Relaxed structures: Fm-3m ThGe(100) on Pm-3m CuAu3(100)

8 cells of ThGe(100) on 9 of CuAu3(100), with [010] along [010]; the film is strained by −1.2% and −1.2% in the plane and +0.4% along its normal. The learned potential PET-MAD placed the film on the substrate, for up to three pairs of terminations. DFT then relaxed up to 6 Å on each side of the interface, with the rest of the substrate held and the rest of the film rigid, and the same atoms of each slab alone.

The interface (81 Au, 27 Cu, 32 Ge and 32 Th atoms), relaxed in r2SCAN+rVV10:
172
Lattice="11.9963 0 0 0 11.9963 0 0 0 34.56" pbc="T T F"
Au 0.001 1.996 6.529
Au 4 1.996 6.529
Au 7.999 1.996 6.529
Au 2 3.995 6.527
Au 5.999 3.995 6.527
Au 9.998 3.995 6.527
Au 0.001 5.995 6.529
Au 4 5.995 6.529
Au 7.999 5.995 6.529
Au 2 7.994 6.527
Au 5.999 7.994 6.527
Au 9.998 7.994 6.527
Au 0.001 9.994 6.529
Au 4 9.994 6.529
Au 7.999 9.994 6.529
Au 2 11.993 6.527
Au 5.999 11.993 6.527
Au 9.998 11.993 6.527
Cu 0 0.001 8.468
Cu 3.998 0.001 8.468
Cu 7.997 0.001 8.468
Au 1.999 1.998 8.509
Au 5.998 1.998 8.509
Au 9.997 1.998 8.509
Cu 0 4 8.468
Cu 3.998 4 8.468
Cu 7.997 4 8.468
Au 1.999 5.996 8.509
Au 5.998 5.996 8.509
Au 9.997 5.996 8.509
Cu 0 7.999 8.468
Cu 3.998 7.999 8.468
Cu 7.997 7.999 8.468
Au 1.999 9.995 8.509
Au 5.998 9.995 8.509
Au 9.997 9.995 8.509
Au 2 -0.001 10.497
Au 5.999 -0.001 10.497
Au 9.997 -0.001 10.497
Au 0.001 1.999 10.498
Au 4 1.999 10.498
Au 7.998 1.999 10.498
Au 2 3.998 10.497
Au 5.999 3.998 10.497
Au 9.997 3.998 10.497
Au 0.001 5.998 10.498
Au 4 5.998 10.498
Au 7.998 5.998 10.498
Au 2 7.997 10.497
Au 5.999 7.997 10.497
Au 9.997 7.997 10.497
Au 0.001 9.997 10.498
Au 4 9.997 10.498
Au 7.998 9.997 10.498
Cu 8.003 3.956 12.423
Cu 4.043 11.992 12.422
Au 10.016 1.944 12.493
Au 6.025 1.974 12.461
Au 1.96 2.128 12.469
Cu 0.043 4.049 12.527
Cu 3.929 4.069 12.51
Au 5.87 6.037 12.468
Au 10.101 6.03 12.459
Cu 0.021 7.977 12.544
Cu 3.948 7.955 12.526
Cu 8.008 8.049 12.461
Au 1.966 9.892 12.46
Au 6.055 9.979 12.492
Au 9.98 10.016 12.523
Cu 8.031 11.966 12.526
Cu 11.946 11.987 12.462
Au 1.985 6.013 12.605
Au 1.997 0.019 14.189
Au 7.979 6.002 14.189
Au 4.004 2.048 14.367
Au 5.95 3.995 14.369
Au 10.024 3.984 14.36
Au 4.015 9.972 14.357
Au 0.004 2.032 14.536
Au 8.005 1.95 14.476
Au 5.965 7.995 14.531
Au 10.004 8.007 14.502
Au 11.989 9.99 14.506
Au 6.051 11.991 14.473
Au 10.021 0.003 14.594
Au 7.996 9.975 14.592
Au 1.968 4.025 14.694
Au 3.971 6.029 14.691
Au 11.97 6.029 14.672
Au 1.969 8.026 14.675
Cu 4.03 0.027 16.06
Cu 7.971 3.975 16.064
Cu 0.122 0.017 16.292
Cu 7.98 7.879 16.289
Au 9.738 5.885 16.422
Au 2.122 10.259 16.425
Au 2.136 1.818 16.456
Au 6.175 5.869 16.454
Cu 7.96 0.037 16.574
Au 5.978 2.022 16.592
Au 9.908 2.052 16.618
Cu 4.001 3.997 16.559
Cu 11.857 4.042 16.574
Cu 3.959 8.132 16.572
Cu 11.891 8.096 16.592
Au 5.947 10.084 16.616
Au 9.937 10.056 16.65
Au 1.944 6.053 16.74
Ge 1.76 0.106 18.462
Ge 7.89 6.233 18.457
Ge 4.844 3.151 18.746
Ge 10.89 3.162 18.763
Ge 4.834 9.102 18.761
Ge 10.89 9.101 18.814
Th 4.806 0.135 18.861
Th 10.763 0.139 18.929
Th 7.86 3.187 18.863
Th 7.856 9.227 18.929
Ge 7.785 0.208 18.956
Th 1.851 3.194 18.978
Th 4.801 6.143 18.978
Th 10.928 6.149 19.008
Th 1.845 9.063 19.007
Ge 1.867 6.128 19.169
Th 1.829 0.154 21.855
Ge 4.81 0.156 21.864
Th 7.82 0.175 21.898
Ge 10.837 0.158 21.899
Ge 1.841 3.132 21.927
Th 4.846 3.149 21.855
Ge 7.839 3.186 21.865
Th 10.832 3.152 21.869
Ge 4.863 6.154 21.927
Th 7.841 6.166 21.856
Ge 10.819 6.153 21.942
Ge 1.842 9.172 21.941
Th 4.843 9.159 21.868
Ge 7.837 9.153 21.899
Th 10.832 9.159 21.885
Th 1.846 6.149 22.003
Ge 1.835 0.161 24.933
Th 4.838 0.158 24.911
Ge 7.833 0.161 24.933
Th 10.836 0.158 24.911
Th 1.839 3.157 24.911
Ge 4.834 3.16 24.933
Th 7.837 3.157 24.911
Ge 10.832 3.16 24.933
Ge 1.835 6.159 24.933
Th 4.838 6.156 24.911
Ge 7.833 6.159 24.933
Th 10.836 6.156 24.911
Th 1.839 9.155 24.911
Ge 4.834 9.158 24.933
Th 7.837 9.155 24.911
Ge 10.832 9.158 24.933
Th 1.839 0.157 27.87
Th 7.837 0.157 27.87
Th 4.838 3.156 27.87
Th 10.837 3.156 27.87
Th 1.839 6.155 27.87
Th 7.837 6.155 27.87
Th 4.838 9.154 27.87
Th 10.837 9.154 27.87
Ge 4.84 0.159 28.052
Ge 10.839 0.159 28.052
Ge 1.841 3.158 28.052
Ge 7.84 3.158 28.052
Ge 4.84 6.157 28.052
Ge 10.839 6.157 28.052
Ge 1.841 9.156 28.052
Ge 7.84 9.156 28.052

The strained slab of Fm-3m ThGe(100) alone (32 Ge and 32 Th atoms), relaxed in r2SCAN+rVV10:
64
Lattice="11.9963 0 0 0 11.9963 0 0 0 22.4" pbc="T T F"
Ge 1.822 0.177 6.591
Ge 7.82 0.177 6.591
Ge 4.821 3.176 6.591
Ge 10.82 3.176 6.591
Ge 1.822 6.175 6.591
Ge 7.82 6.175 6.591
Ge 4.821 9.175 6.591
Ge 10.82 9.175 6.591
Th 4.821 0.177 6.729
Th 10.82 0.177 6.729
Th 1.822 3.176 6.729
Th 7.82 3.176 6.729
Th 4.821 6.175 6.729
Th 10.82 6.175 6.729
Th 1.822 9.174 6.729
Th 7.821 9.174 6.729
Th 1.823 0.177 9.664
Ge 4.822 0.177 9.678
Th 7.821 0.177 9.664
Ge 10.82 0.177 9.678
Ge 1.822 3.176 9.678
Th 4.822 3.176 9.664
Ge 7.821 3.176 9.678
Th 10.82 3.176 9.664
Th 1.823 6.175 9.664
Ge 4.822 6.175 9.678
Th 7.821 6.175 9.664
Ge 10.82 6.175 9.678
Ge 1.822 9.174 9.678
Th 4.822 9.174 9.664
Ge 7.821 9.174 9.678
Th 10.82 9.174 9.664
Ge 1.821 0.178 12.713
Th 4.824 0.175 12.69
Ge 7.819 0.178 12.713
Th 10.822 0.175 12.69
Th 1.825 3.174 12.69
Ge 4.82 3.177 12.713
Th 7.823 3.174 12.69
Ge 10.818 3.177 12.713
Ge 1.821 6.176 12.713
Th 4.824 6.173 12.69
Ge 7.819 6.176 12.713
Th 10.822 6.173 12.69
Th 1.825 9.172 12.69
Ge 4.82 9.175 12.713
Th 7.823 9.172 12.69
Ge 10.818 9.175 12.713
Th 1.825 0.174 15.649
Th 7.823 0.174 15.649
Th 4.824 3.173 15.649
Th 10.822 3.173 15.649
Th 1.825 6.172 15.649
Th 7.823 6.172 15.649
Th 4.824 9.171 15.649
Th 10.822 9.171 15.649
Ge 4.826 0.176 15.832
Ge 10.824 0.176 15.832
Ge 1.827 3.176 15.832
Ge 7.825 3.176 15.832
Ge 4.826 6.175 15.832
Ge 10.824 6.175 15.832
Ge 1.827 9.174 15.832
Ge 7.825 9.174 15.832

The interface (81 Au, 27 Cu, 32 Ge and 32 Th atoms), relaxed in r2SCAN+rVV10:
172
Lattice="11.9963 0 0 0 11.9963 0 0 0 35.84" pbc="T T F"
Au 2.002 1.996 7.049
Au 6 1.996 7.049
Au 9.999 1.996 7.049
Au 2.002 5.995 7.049
Au 6 5.995 7.049
Au 9.999 5.995 7.049
Au 2.002 9.993 7.049
Au 6 9.993 7.049
Au 9.999 9.993 7.049
Cu 0.001 0.002 7.279
Cu 4 0.002 7.279
Cu 7.999 0.002 7.279
Cu 0.001 4 7.279
Cu 4 4 7.279
Cu 7.999 4 7.279
Cu 0.001 7.999 7.279
Cu 4 7.999 7.279
Cu 7.999 7.999 7.279
Au 1.999 0.001 9.108
Au 5.997 0.001 9.108
Au 9.996 0.001 9.108
Au 3.997 2 9.107
Au 7.996 2 9.107
Au 11.995 2 9.107
Au 1.999 4 9.108
Au 5.997 4 9.108
Au 9.996 4 9.108
Au 3.997 5.999 9.107
Au 7.996 5.999 9.107
Au 11.995 5.999 9.107
Au 1.999 7.998 9.108
Au 5.997 7.998 9.108
Au 9.996 7.998 9.108
Au 3.997 9.997 9.107
Au 7.996 9.997 9.107
Au 11.995 9.997 9.107
Cu 3.994 0.002 11.108
Cu 7.993 0.002 11.108
Cu 11.992 0.002 11.108
Au 2 2 11.127
Au 5.998 2 11.127
Au 9.997 2 11.127
Cu 3.994 4.001 11.108
Cu 7.993 4.001 11.108
Cu 11.992 4.001 11.108
Au 2 5.999 11.127
Au 5.998 5.999 11.127
Au 9.997 5.999 11.127
Cu 3.994 8 11.108
Cu 7.993 8 11.108
Cu 11.992 8 11.108
Au 2 9.998 11.127
Au 5.998 9.998 11.127
Au 9.997 9.998 11.127
Au 2.014 0.015 13.105
Au 5.98 0.018 13.103
Au 0.04 2 13.076
Au 3.999 2.002 13.146
Au 7.956 2.001 13.073
Au 2.017 3.984 13.109
Au 5.976 3.982 13.108
Au 9.996 4.039 13.077
Au 3.997 5.98 13.111
Au 8.009 6.015 13.108
Au 11.982 6.017 13.111
Au 1.98 7.996 13.113
Au 6.014 7.996 13.114
Au 9.996 7.999 13.147
Au 3.997 10.013 13.114
Au 8.015 9.979 13.104
Au 11.977 9.978 13.105
Au 9.995 11.956 13.071
Au 9.991 1.988 14.907
Cu 3.995 7.99 14.889
Cu 8.001 0.002 15.024
Cu 0.005 4 15.008
Cu 7.99 3.996 15.013
Cu 11.987 11.991 15.018
Au 1.923 5.911 15.088
Au 6.072 5.903 15.083
Au 1.899 10.081 15.077
Au 6.094 10.09 15.072
Cu 3.997 0.028 15.17
Au 2.076 1.995 15.172
Au 5.927 1.994 15.177
Cu 3.998 3.977 15.2
Au 9.993 6.077 15.169
Cu 8.026 7.998 15.175
Cu 11.968 7.995 15.187
Au 9.995 9.935 15.179
Au 9.996 0.037 16.945
Au 8.031 2.003 16.929
Au 11.962 2.001 16.906
Au 9.999 3.962 16.895
Au 3.999 6.052 16.939
Au 2.04 8.001 16.914
Au 5.959 8.001 16.888
Au 3.999 9.953 16.874
Au 3.993 1.984 17.338
Au 2 3.991 17.282
Au 5.986 3.988 17.284
Au 7.991 5.984 17.278
Au 11.993 5.989 17.278
Au 9.989 7.985 17.336
Au 7.998 9.989 17.283
Au 11.986 9.985 17.285
Au 1.991 11.986 17.28
Au 5.996 11.989 17.282
Ge 9.974 1.95 19.133
Ge 3.974 7.94 19.341
Ge 0.977 4.953 19.579
Ge 6.982 4.954 19.58
Th 7.002 7.953 19.647
Ge 0.979 10.957 19.58
Th 3.979 10.971 19.642
Ge 6.98 10.956 19.579
Th 1.026 1.956 19.659
Th 6.927 1.956 19.667
Th 3.979 4.917 19.665
Th 9.977 4.997 19.655
Th 0.948 7.953 19.656
Th 9.978 10.899 19.672
Ge 3.976 1.945 19.836
Ge 9.973 7.948 19.835
Th 9.974 1.949 22.601
Ge 0.956 1.95 22.648
Th 0.976 4.948 22.616
Th 6.977 4.949 22.616
Ge 9.975 4.927 22.646
Ge 0.991 7.948 22.648
Th 3.976 7.946 22.584
Ge 6.96 7.948 22.643
Th 0.977 10.948 22.615
Ge 3.977 10.93 22.641
Th 6.976 10.948 22.615
Th 3.976 1.946 22.696
Ge 6.996 1.95 22.652
Ge 3.977 4.961 22.652
Th 9.974 7.946 22.695
Ge 9.975 10.966 22.655
Th 0.979 1.948 25.652
Th 6.977 1.948 25.652
Ge 3.974 1.951 25.674
Ge 9.972 1.951 25.674
Ge 0.975 4.95 25.674
Th 3.978 4.947 25.652
Ge 6.973 4.95 25.674
Th 9.976 4.947 25.652
Th 0.979 7.946 25.652
Ge 3.974 7.949 25.674
Th 6.977 7.946 25.652
Ge 9.972 7.949 25.674
Ge 0.975 10.948 25.674
Th 3.978 10.945 25.652
Ge 6.973 10.948 25.674
Th 9.976 10.945 25.652
Th 3.978 1.946 28.611
Th 9.976 1.946 28.611
Th 0.979 4.946 28.611
Th 6.977 4.946 28.611
Th 3.978 7.945 28.611
Th 9.976 7.945 28.611
Th 0.979 10.944 28.611
Th 6.977 10.944 28.611
Ge 0.981 1.949 28.793
Ge 6.979 1.949 28.793
Ge 3.98 4.948 28.793
Ge 9.978 4.948 28.793
Ge 0.981 7.947 28.793
Ge 6.979 7.947 28.793
Ge 3.98 10.946 28.793
Ge 9.978 10.946 28.793
